Relaxed structures from a DFT study of As on Ga's site at the As core of the 90° Shockley partial in GaAs (F-43m)

They can include metastable forms and reference structures, such as a clean host or a free molecule. Learned potentials proposed many of the starting structures, and made any amorphous part.

The defect in the dipole's cell (As289Ga287), relaxed in r2SCAN:
576
Lattice="19.6274 -19.6999 0.0151 21.968 19.6999 -0.0305 0 0 16.0337" pbc="T T T"
As 20.44 -16.83 0.017
Ga 22.731 -16.007 0.013
As 15.708 -13.505 0.01
Ga 18.026 -12.696 0.01
As 10.986 -10.248 0.02
As 17.978 -10.239 0.005
Ga 29.463 -6.314 -0.005
Ga 8.593 -6.122 0.017
As 8.5 -3.666 0.018
As 36.176 -3.726 0.04
Ga 3.807 -2.875 0.019
As 38.188 -0.413 -0.014
Ga 1.114 0.412 0.03
As 35.494 2.908 -0.014
Ga 30.64 3.566 0.027
Ga 37.809 3.742 -0.016
Ga 16.645 3.759 -0.01
As 30.635 6.067 0.036
As 16.711 6.196 -0.003
As 23.59 6.157 -0.013
Ga 19.004 7.001 -0.011
Ga 25.925 6.958 -0.005
Ga 32.962 6.965 0
As 19.018 9.45 -0.001
As 25.952 9.421 -0.005
Ga 14.417 10.234 0.023
Ga 28.279 10.243 0.008
Ga 21.317 10.267 -0.009
As 21.273 12.723 -0.004
As 28.247 12.71 -0.005
Ga 16.655 13.514 0.014
Ga 23.579 13.538 -0.009
As 23.467 15.994 -0.012
Ga 18.819 16.819 0.002
As 3.453 -0.423 0.081
Ga 7.911 0.392 0.058
As 14.375 12.683 0.072
Ga 31.689 -3.01 0.216
Ga 13.887 0.62 0.261
As 31.279 -0.558 0.554
Ga 11.644 0.608 1.3
As 12.237 -3.569 1.85
As 28.931 -0.612 1.792
Ga 12.176 -6.05 1.941
As 34.863 -0.414 1.93
Ga 24.328 0.417 1.911
As 10.977 2.93 1.891
Ga 8.712 7.005 1.939
As 16.997 -16.801 2.026
Ga 19.302 -15.983 2.024
As 19.182 -13.53 2.014
As 26.053 -13.514 1.984
Ga 14.531 -12.692 2.022
Ga 21.486 -12.719 2.008
As 21.439 -10.265 2.002
As 28.31 -10.263 1.979
As 14.491 -10.225 2.009
Ga 30.621 -9.505 1.998
Ga 9.82 -9.393 2.029
Ga 16.822 -9.41 2.012
Ga 23.739 -9.448 1.999
As 30.6 -7.077 2.006
As 23.753 -6.997 1.992
As 9.827 -6.901 2.016
As 16.845 -6.948 2.013
Ga 26.058 -6.207 1.984
Ga 19.179 -6.143 2.003
As 26.123 -3.752 1.97
As 5.021 -3.68 2.031
As 19.3 -3.684 2.005
Ga 28.432 -3.027 1.956
Ga 21.636 -2.856 1.985
Ga 35.028 -2.914 2.046
Ga 14.679 -2.807 1.971
As 21.972 -0.409 1.969
Ga 17.498 0.417 2.018
Ga 39.288 0.446 1.993
As 31.996 2.782 2.046
As 4.246 2.865 2.003
As 17.721 2.875 1.993
As 24.661 2.862 1.967
Ga 27.05 3.633 1.971
Ga 6.501 3.746 1.959
Ga 20.025 3.704 1.989
Ga 34.324 3.7 2.021
Ga 13.219 3.821 1.961
As 27.109 6.109 1.987
As 13.275 6.239 1.993
As 20.13 6.161 1.992
As 34.172 6.157 2
Ga 29.459 6.912 2.037
Ga 15.574 6.999 2
Ga 22.44 6.986 1.991
As 15.574 9.438 2.016
As 22.471 9.444 1.996
As 29.474 9.406 2.009
Ga 17.863 10.259 2.003
Ga 24.789 10.262 1.996
As 17.817 12.71 2.01
As 24.758 12.724 1.998
Ga 20.106 13.534 2
Ga 27.078 13.558 2.001
As 19.991 15.989 1.997
Ga 22.277 16.815 1.99
As 21.968 19.274 1.993
Ga 32.861 -6.207 2.103
Ga 7.341 -2.8 2.065
As 15.208 -0.398 2.051
Ga 4.651 0.417 2.07
As 32.775 -3.747 2.238
As 7.033 -0.346 2.203
As 32.529 0.33 2.443
As 11.754 -0.363 3.629
Ga 11.187 -2.752 3.91
As 25.437 -0.443 3.894
Ga 27.807 0.349 3.884
As 14.291 2.871 3.947
Ga 9.865 3.795 3.921
As 9.853 6.227 3.935
As 20.448 -16.825 4.03
Ga 22.741 -16.001 4.025
As 22.627 -13.55 4.014
As 15.71 -13.516 4.025
Ga 18.027 -12.703 4.02
Ga 24.917 -12.73 4.003
As 10.989 -10.26 4.026
As 24.867 -10.285 4
As 17.983 -10.247 4.012
Ga 27.161 -9.486 3.988
Ga 13.312 -9.38 4.007
Ga 20.299 -9.436 4.007
As 27.151 -7.054 3.993
As 20.325 -6.979 4.001
As 13.322 -6.894 3.982
Ga 29.456 -6.325 4.007
Ga 22.637 -6.158 3.995
Ga 15.679 -6.104 4.016
Ga 8.67 -6.007 4.027
As 29.439 -3.915 3.987
As 22.753 -3.701 3.983
As 36.21 -3.723 4.031
As 15.773 -3.638 4.022
As 8.694 -3.5 4.032
Ga 3.779 -2.886 4.024
Ga 25.07 -2.885 3.976
Ga 18.155 -2.843 4.006
As 3.447 -0.429 4.024
As 38.205 -0.41 4
Ga 1.131 0.419 4.011
Ga 14.053 0.398 4.038
Ga 20.869 0.424 4.001
Ga 35.892 0.451 3.981
As 28.237 2.78 3.973
As 21.165 2.875 3.986
As 35.49 2.889 4.035
As 7.581 2.991 3.989
Ga 16.584 3.692 3.99
Ga 23.502 3.698 3.971
Ga 37.804 3.73 4.009
As 30.652 6.005 4.023
As 16.682 6.149 4
As 23.603 6.16 3.986
Ga 32.962 6.949 4.01
Ga 12.142 7.015 3.995
Ga 18.981 6.972 3.995
Ga 25.939 6.969 3.983
As 12.131 9.442 4.002
As 19.005 9.426 4.001
As 25.974 9.442 3.993
Ga 14.428 10.229 4.021
Ga 21.305 10.254 4
Ga 28.307 10.283 4.002
As 21.263 12.71 4.003
As 28.306 12.77 3.998
Ga 16.671 13.52 4.015
Ga 23.567 13.528 3.999
As 23.448 15.983 3.997
Ga 18.847 16.825 4.005
As 18.52 -0.4 4.061
Ga 30.688 3.469 4.091
As 14.4 12.668 4.055
Ga 31.605 -2.915 4.274
Ga 8.069 0.601 4.29
As 31.012 -0.525 4.696
Ga 10.311 0.594 5.328
As 28.801 -0.676 5.844
As 34.799 -0.457 5.946
Ga 24.347 0.42 5.928
As 10.948 2.917 5.902
As 16.991 -16.816 6.049
Ga 19.296 -15.992 6.04
As 19.177 -13.538 6.028
As 26.05 -13.513 6.021
Ga 14.524 -12.693 6.024
Ga 21.482 -12.726 6.021
As 21.432 -10.272 6.014
As 28.31 -10.267 5.992
As 14.491 -10.227 6.007
Ga 23.731 -9.456 6.003
Ga 30.61 -9.485 6.02
Ga 9.819 -9.398 6.026
Ga 16.822 -9.418 6.013
As 30.599 -7.057 6.025
As 16.852 -6.96 6.005
As 23.739 -7.009 6.003
As 9.825 -6.907 6.027
Ga 26.039 -6.226 5.998
Ga 12.171 -6.052 6.005
Ga 19.185 -6.149 6.004
As 26.084 -3.787 5.998
As 4.993 -3.71 6.021
As 19.311 -3.694 5.994
As 12.223 -3.565 6.002
Ga 28.374 -3.063 5.976
Ga 21.647 -2.864 5.988
Ga 35.067 -2.917 6.032
Ga 7.3 -2.819 6.016
Ga 14.635 -2.779 6.048
As 22.01 -0.419 5.976
Ga 39.32 0.432 6.006
As 4.24 2.869 6.019
As 17.7 2.873 5.998
As 24.653 2.867 5.969
Ga 6.506 3.747 6.019
Ga 13.239 3.712 5.961
Ga 20.019 3.694 5.986
Ga 27.023 3.661 5.956
Ga 34.268 3.699 6.049
As 27.102 6.128 5.982
As 13.263 6.161 5.981
As 20.124 6.154 5.997
As 34.171 6.159 6.015
Ga 29.455 6.918 6.001
Ga 8.714 6.995 5.956
Ga 15.554 6.975 6.003
Ga 22.439 6.975 5.99
As 15.566 9.421 6.021
As 22.466 9.434 6.001
As 29.471 9.41 6
Ga 17.86 10.24 6.005
Ga 24.784 10.247 5.996
As 17.823 12.689 6.008
As 24.746 12.707 6.001
Ga 20.109 13.53 6.01
Ga 27.063 13.535 5.996
As 19.997 15.986 6.01
Ga 22.284 16.819 6.008
As 22.019 19.283 6.007
Ga 32.886 -6.262 6.08
As 32.847 -3.831 6.143
As 6.75 -0.409 6.099
Ga 4.468 0.406 6.066
Ga 17.323 0.427 6.057
As 31.962 2.783 6.145
As 14.931 -0.329 6.187
Ga 32.514 0.362 6.394
As 10.199 -0.393 7.638
Ga 10.81 -2.779 7.911
As 25.448 -0.431 7.924
Ga 27.817 0.395 7.875
Ga 35.911 0.385 7.927
Ga 9.88 3.764 7.92
As 20.447 -16.83 8.046
Ga 22.736 -16.002 8.036
As 15.689 -13.528 8.034
As 22.632 -13.546 8.025
Ga 18.011 -12.709 8.032
Ga 24.913 -12.688 8.014
As 10.982 -10.254 8.035
As 17.97 -10.25 8.023
As 24.878 -10.246 8.009
Ga 13.314 -9.414 8.013
Ga 20.289 -9.437 8.018
Ga 27.181 -9.45 7.995
As 20.314 -6.979 8.015
As 27.192 -7.004 8.001
As 13.351 -6.942 7.987
Ga 22.629 -6.159 8.008
Ga 29.496 -6.219 8.023
Ga 8.591 -6.122 8.031
Ga 15.699 -6.137 8.011
As 29.544 -3.769 8.007
As 36.21 -3.781 8.021
As 8.498 -3.666 8.034
As 15.826 -3.682 8.002
As 22.739 -3.699 8.004
Ga 3.804 -2.879 8.043
Ga 18.184 -2.864 8.002
Ga 25.054 -2.876 7.993
As 18.54 -0.42 7.994
As 38.217 -0.433 8.003
Ga 20.867 0.423 7.966
As 28.188 2.83 7.96
As 35.461 2.829 8.037
As 7.638 2.871 7.998
As 21.154 2.873 7.989
As 14.367 2.999 7.997
Ga 23.491 3.696 7.977
Ga 37.77 3.715 8.025
Ga 16.646 3.762 8.003
As 30.611 6.087 8.026
As 9.847 6.197 7.953
As 16.71 6.2 8.01
As 23.593 6.153 7.993
Ga 12.143 6.975 7.982
Ga 19.004 7.003 8.004
Ga 25.928 6.955 7.992
Ga 32.945 6.956 8.012
As 12.134 9.404 7.991
As 25.952 9.419 8.002
As 19.015 9.452 8.015
Ga 14.425 10.215 8.031
Ga 28.28 10.236 8.006
Ga 21.316 10.265 8.009
As 21.27 12.72 8.017
As 28.247 12.705 8.003
Ga 16.674 13.478 8.014
Ga 23.577 13.535 8.011
As 23.464 15.99 8.014
Ga 18.836 16.803 8.017
As 3.457 -0.426 8.116
Ga 1.121 0.411 8.08
Ga 7.91 0.391 8.078
Ga 30.595 3.601 8.058
As 14.391 12.654 8.071
Ga 31.851 -3.025 8.21
Ga 13.89 0.618 8.274
As 32.412 -0.641 8.701
Ga 11.647 0.606 9.315
As 34.679 -0.607 9.804
As 12.237 -3.569 9.864
As 28.743 -0.493 9.917
Ga 24.284 0.422 9.926
As 10.979 2.927 9.906
As 16.99 -16.819 10.048
Ga 19.296 -15.99 10.045
As 19.175 -13.538 10.032
As 26.053 -13.517 10.001
Ga 14.476 -12.743 10.035
Ga 21.482 -12.721 10.026
As 14.466 -10.262 10.025
As 21.438 -10.266 10.019
As 28.305 -10.272 9.994
Ga 30.614 -9.525 10.005
Ga 9.817 -9.389 10.04
Ga 16.8 -9.434 10.028
Ga 23.739 -9.443 10.015
As 30.599 -7.101 10.009
As 16.832 -6.966 10.03
As 23.757 -6.991 10.009
As 9.826 -6.899 10.03
Ga 19.166 -6.154 10.019
Ga 26.061 -6.189 10
Ga 12.175 -6.05 9.956
As 19.286 -3.693 10.021
As 26.144 -3.732 9.992
Ga 28.447 -2.953 9.997
Ga 35.082 -3.023 10.041
Ga 21.619 -2.862 10.002
Ga 14.68 -2.807 9.986
As 21.941 -0.412 9.986
Ga 17.505 0.418 10.028
Ga 39.233 0.423 10.04
As 4.251 2.862 10.022
As 17.725 2.877 10.006
As 24.636 2.865 9.982
Ga 34.155 3.571 10.024
Ga 6.503 3.744 9.977
Ga 20.03 3.703 10.002
Ga 27.01 3.659 9.984
Ga 13.221 3.817 9.976
As 27.093 6.128 10
As 34.105 6.073 10.01
As 13.277 6.234 10.006
As 20.132 6.161 10.008
Ga 29.439 6.939 10.031
Ga 8.71 6.998 9.954
Ga 15.576 6.997 10.019
Ga 22.445 6.981 10.004
As 15.573 9.435 10.038
As 22.472 9.44 10.013
As 29.466 9.423 10.019
Ga 17.862 10.255 10.025
Ga 24.791 10.255 10.011
As 17.811 12.705 10.037
As 24.758 12.718 10.015
Ga 20.101 13.529 10.025
Ga 27.079 13.549 10.017
As 19.98 15.983 10.029
Ga 22.267 16.812 10.018
As 21.934 19.268 10.032
Ga 32.878 -6.309 10.123
As 5.022 -3.687 10.05
Ga 7.342 -2.803 10.083
As 15.213 -0.398 10.063
Ga 4.657 0.414 10.096
As 31.704 2.761 10.114
As 32.835 -3.882 10.236
As 7.037 -0.349 10.225
Ga 30.986 0.392 10.379
As 11.76 -0.364 11.645
Ga 11.19 -2.752 11.926
Ga 27.611 0.382 11.872
Ga 9.868 3.791 11.936
As 9.853 6.221 11.95
As 20.454 -16.83 12.042
Ga 22.744 -16.003 12.04
As 22.625 -13.553 12.028
As 15.679 -13.545 12.035
Ga 18.004 -12.722 12.032
Ga 24.915 -12.734 12.019
As 10.981 -10.259 12.038
As 17.969 -10.263 12.027
As 24.862 -10.288 12.015
Ga 27.157 -9.496 12.002
Ga 13.305 -9.385 12.019
Ga 20.288 -9.446 12.021
As 27.143 -7.064 12.004
As 20.316 -6.988 12.016
As 13.319 -6.897 11.996
Ga 29.452 -6.363 12.007
Ga 22.627 -6.163 12.009
Ga 15.675 -6.107 12.031
Ga 8.671 -6.008 12.043
As 29.436 -3.95 11.981
As 22.735 -3.706 11.999
As 15.768 -3.641 12.039
As 8.698 -3.501 12.048
Ga 3.778 -2.891 12.043
Ga 25.046 -2.888 11.985
Ga 18.147 -2.846 12.023
As 3.44 -0.434 12.043
As 25.314 -0.433 11.958
As 38.013 -0.426 11.996
Ga 1.12 0.412 12.031
Ga 20.855 0.425 12.024
Ga 35.592 0.4 11.991
As 28.143 2.806 12.011
As 14.294 2.872 11.964
As 21.16 2.875 12.007
As 35.416 2.855 12.019
As 7.584 2.987 12.005
Ga 16.588 3.691 12.007
Ga 23.496 3.7 11.996
Ga 37.76 3.697 12.006
As 16.684 6.149 12.02
As 23.602 6.161 12.007
Ga 12.144 7.004 12.008
Ga 18.983 6.972 12.015
Ga 25.937 6.973 12.009
Ga 32.943 6.951 12.015
As 12.131 9.427 12.011
As 19.003 9.428 12.026
As 25.974 9.444 12.014
Ga 21.305 10.251 12.02
Ga 28.305 10.283 12.023
As 21.26 12.708 12.026
As 28.307 12.769 12.017
Ga 23.566 13.523 12.018
As 23.445 15.978 12.018
Ga 18.815 16.825 12.029
As 36.188 -3.74 12.088
As 18.51 -0.402 12.08
Ga 14.06 0.398 12.053
Ga 30.549 3.618 12.087
As 30.599 6.098 12.065
Ga 14.43 10.209 12.054
As 14.397 12.642 12.105
Ga 16.661 13.505 12.052
Ga 31.638 -3.06 12.222
Ga 8.077 0.598 12.306
As 31.075 -0.656 12.667
Ga 10.318 0.594 13.345
As 28.803 -0.677 13.716
As 10.95 2.918 13.919
As 16.983 -16.817 14.037
Ga 19.293 -15.996 14.04
As 19.171 -13.541 14.038
As 26.049 -13.518 14.036
Ga 14.521 -12.693 14.037
Ga 21.478 -12.729 14.033
As 21.429 -10.274 14.028
As 28.306 -10.278 14.005
As 14.488 -10.228 14.02
Ga 23.729 -9.458 14.016
Ga 30.611 -9.51 14.027
Ga 9.82 -9.396 14.045
Ga 16.82 -9.42 14.028
As 30.592 -7.088 14.03
As 16.849 -6.961 14.02
As 23.737 -7.009 14.014
As 9.826 -6.905 14.044
Ga 19.181 -6.151 14.02
Ga 26.039 -6.227 14.007
Ga 12.172 -6.051 14.021
As 26.085 -3.781 13.996
As 4.998 -3.712 14.037
As 19.303 -3.696 14.012
As 12.224 -3.565 14.019
Ga 28.386 -3.085 13.963
Ga 21.636 -2.866 14.007
Ga 7.304 -2.82 14.032
As 21.973 -0.419 14.015
Ga 24.29 0.432 13.987
Ga 39.235 0.423 13.983
As 4.242 2.867 14.033
As 17.7 2.872 14.019
As 24.633 2.874 14.01
Ga 6.507 3.744 14.033
Ga 13.24 3.712 13.98
Ga 20.019 3.693 14.01
Ga 27 3.673 14.007
Ga 34.252 3.715 14.038
As 27.092 6.137 14.023
As 13.263 6.162 14
As 20.125 6.153 14.017
As 34.161 6.17 14.02
Ga 8.713 6.987 13.97
Ga 15.556 6.971 14.027
Ga 22.439 6.974 14.012
As 22.468 9.433 14.02
As 29.465 9.427 14.039
Ga 17.857 10.245 14.033
Ga 24.786 10.246 14.019
As 17.813 12.699 14.048
As 24.749 12.706 14.019
Ga 20.101 13.536 14.03
Ga 27.066 13.533 14.015
As 19.982 15.995 14.03
Ga 22.273 16.821 14.021
As 21.964 19.281 14.002
Ga 32.862 -6.254 14.115
Ga 35.016 -2.912 14.084
Ga 14.634 -2.778 14.066
As 34.622 -0.452 14.092
As 6.755 -0.41 14.111
Ga 4.474 0.404 14.075
Ga 17.32 0.426 14.078
As 31.913 2.853 14.086
Ga 29.437 6.944 14.061
As 15.566 9.418 14.055
As 32.792 -3.807 14.208
As 14.929 -0.328 14.206
Ga 32.31 0.456 14.421
As 10.201 -0.393 15.654
Ga 10.811 -2.779 15.929
As 25.479 -0.436 15.927
Ga 27.876 0.35 15.867
Ga 35.896 0.479 15.942
Ga 9.881 3.766 15.938
As 22.625 -13.552 16.039
Ga 24.906 -12.701 16.028
As 24.864 -10.263 16.024
Ga 27.165 -9.481 16.009
Ga 13.321 -9.408 16.029
Ga 20.296 -9.431 16.033
As 20.318 -6.974 16.03
As 27.157 -7.046 16.014
As 13.353 -6.938 16.004
Ga 22.633 -6.159 16.022
Ga 15.702 -6.135 16.028
As 29.465 -3.894 15.995
As 15.826 -3.679 16.021
As 22.744 -3.699 16.015
Ga 18.184 -2.863 16.023
Ga 25.06 -2.877 15.998
As 18.531 -0.419 16.022
Ga 20.853 0.424 16.003
As 28.226 2.797 15.98
As 7.638 2.872 16.015
As 21.15 2.873 16.017
As 14.366 3.001 16.017
Ga 23.486 3.702 16.013
As 9.847 6.2 15.971
Ga 12.144 6.98 16.002
As 12.132 9.411 16.013
